Relaxed surfaces of MgBe2Se3 (Cmc21)

Miller indices refer to the conventional cell with roughly a = 11.6 Å, b = 6.7 Å, c = 6.2 Å. A slab's termination, or an adsorbate's site, needn't be the most stable one. Unless it was free, the lattice is the bulk crystal's, which may come from another functional.

A (100) slab (8 Be, 4 Mg and 12 Se atoms), relaxed in r2SCAN:
24
Lattice="6.213 0 0 0 6.6555 0 0 0 24.3613" pbc="T T F"
Se 0.883 2.312 7.084
Se 3.99 4.344 7.084
Be 2.891 2.642 7.752
Be 5.997 4.013 7.752
Mg 0.094 1.176 9.215
Mg 3.2 5.479 9.215
Se 3.721 1.345 9.312
Se 0.614 5.311 9.312
Be 3.129 2.258 11.305
Be 0.023 4.397 11.305
Se 0.873 2.319 11.41
Se 3.98 4.337 11.41
Se 3.98 1.009 12.952
Se 0.873 5.646 12.952
Be 0.023 1.069 13.057
Be 3.129 5.586 13.057
Se 0.614 1.983 15.049
Se 3.721 4.673 15.049
Mg 3.2 2.151 15.146
Mg 0.094 4.504 15.146
Be 5.997 0.685 16.609
Be 2.891 5.97 16.609
Se 3.99 1.016 17.277
Se 0.883 5.64 17.277

A (110) slab (8 Be, 4 Mg and 12 Se atoms), relaxed in r2SCAN with the first 8 atoms held:
24
Lattice="6.213 0 0 0 6.6562 0 0 0 24.3409" pbc="T T F"
Be 3.094 2.842 11.215
Se 0.844 3.017 11.197
Mg 0.031 0.582 11.256
Se 3.681 0.675 11.417
Se 3.95 4.014 12.924
Be 6.2 3.911 13.067
Be 3.094 6.073 13.192
Se 0.844 5.969 13.335
Se 3.938 0.659 7.088
Se 0.839 2.681 7.497
Be 5.947 0.863 7.788
Be 2.93 2.356 7.876
Se 0.573 5.974 9.074
Be 0.004 3.775 9.236
Mg 3.147 6.096 9.177
Se 3.948 3.657 9.294
Se 0.56 2.664 14.847
Se 3.966 0.315 15.071
Be 0.045 0.47 15.104
Mg 3.13 2.763 15.071
Be 2.848 5.791 16.544
Mg 5.978 4.255 16.689
Se 0.876 6.456 17.045
Se 3.575 3.933 17.3

A (310) slab (16 Be, 8 Mg and 24 Se atoms), relaxed in r2SCAN:
48
Lattice="6.213 0 0 0 11.528 0 0 0 25.6771" pbc="T T F"
Se 0.451 4.584 7.027
Se 0.828 8.863 7.072
Se 0.845 0.95 7.435
Mg 2.823 4.702 7.656
Be 2.787 8.784 7.793
Be 2.887 0.886 7.909
Se 3.984 10.565 8.153
Be 0.096 2.834 8.348
Mg 0.093 6.766 8.309
Be 0.11 10.563 8.291
Se 3.997 2.644 8.534
Se 3.71 6.941 8.506
Se 0.89 3.09 10.478
Se 0.624 10.368 10.508
Be 3.13 2.941 10.619
Mg 3.191 10.522 10.647
Be 3.123 6.73 10.707
Se 0.875 6.719 10.818
Se 3.999 4.816 11.479
Be 0.046 4.805 11.633
Be 0.045 8.587 11.741
Mg 0.094 1.015 11.752
Se 3.738 1.175 11.871
Se 4.003 8.433 11.867
Se 0.632 4.589 13.806
Se 0.897 8.859 13.81
Mg 3.2 4.749 13.925
Be 3.152 8.705 13.936
Be 3.153 0.958 14.044
Se 0.893 0.948 14.199
Se 3.982 10.573 14.859
Mg 0.084 6.77 15.031
Be 0.016 10.562 14.97
Be 0.023 2.823 15.058
Se 3.996 2.674 15.2
Se 3.731 6.923 15.169
Se 0.89 3.119 17.143
Se 0.603 10.35 17.172
Be 3.202 2.929 17.329
Be 3.216 6.729 17.386
Mg 3.199 10.525 17.368
Se 0.877 6.727 17.524
Be 5.993 4.878 17.768
Be 5.893 8.507 17.884
Mg 5.929 1.061 18.021
Se 3.951 4.813 18.242
Se 3.934 8.428 18.605
Se 3.557 1.179 18.65

A (010) slab (16 Be, 8 Mg and 24 Se atoms), relaxed in r2SCAN:
48
Lattice="6.213 0 0 0 11.5293 0 0 0 25.6364" pbc="T T F"
Se 3.95 2.154 7.062
Se 3.95 9.376 7.062
Se 3.565 5.765 7.354
Mg 6.001 5.765 7.732
Be 5.9 1.932 7.776
Be 5.9 9.597 7.776
Se 0.624 0 8.144
Mg 3.24 0 8.211
Be 3.203 3.803 8.35
Be 3.203 7.726 8.35
Se 0.879 3.605 8.493
Se 0.879 7.924 8.493
Se 3.988 3.637 10.485
Se 3.988 7.893 10.485
Be 0.016 3.783 10.587
Be 0.016 7.746 10.587
Mg 0.082 0 10.705
Se 3.724 0 10.793
Se 0.615 5.765 11.469
Mg 3.182 5.765 11.644
Be 3.154 1.969 11.728
Be 3.154 9.56 11.728
Se 0.899 2.14 11.834
Se 0.899 9.389 11.834
Se 4.006 2.14 13.802
Se 4.006 9.389 13.802
Be 0.048 1.969 13.908
Be 0.048 9.56 13.908
Mg 0.075 5.765 13.992
Se 3.722 5.765 14.167
Se 0.617 0 14.843
Mg 3.189 0 14.931
Be 3.123 3.783 15.05
Be 3.123 7.746 15.05
Se 0.881 3.637 15.151
Se 0.881 7.893 15.151
Se 3.986 3.605 17.144
Se 3.986 7.924 17.144
Be 0.096 3.803 17.286
Be 0.096 7.726 17.286
Mg 0.133 0 17.425
Se 3.73 0 17.492
Be 2.793 1.932 17.861
Mg 2.894 5.765 17.904
Be 2.793 9.597 17.861
Se 0.458 5.765 18.282
Se 0.843 2.154 18.574
Se 0.843 9.376 18.574
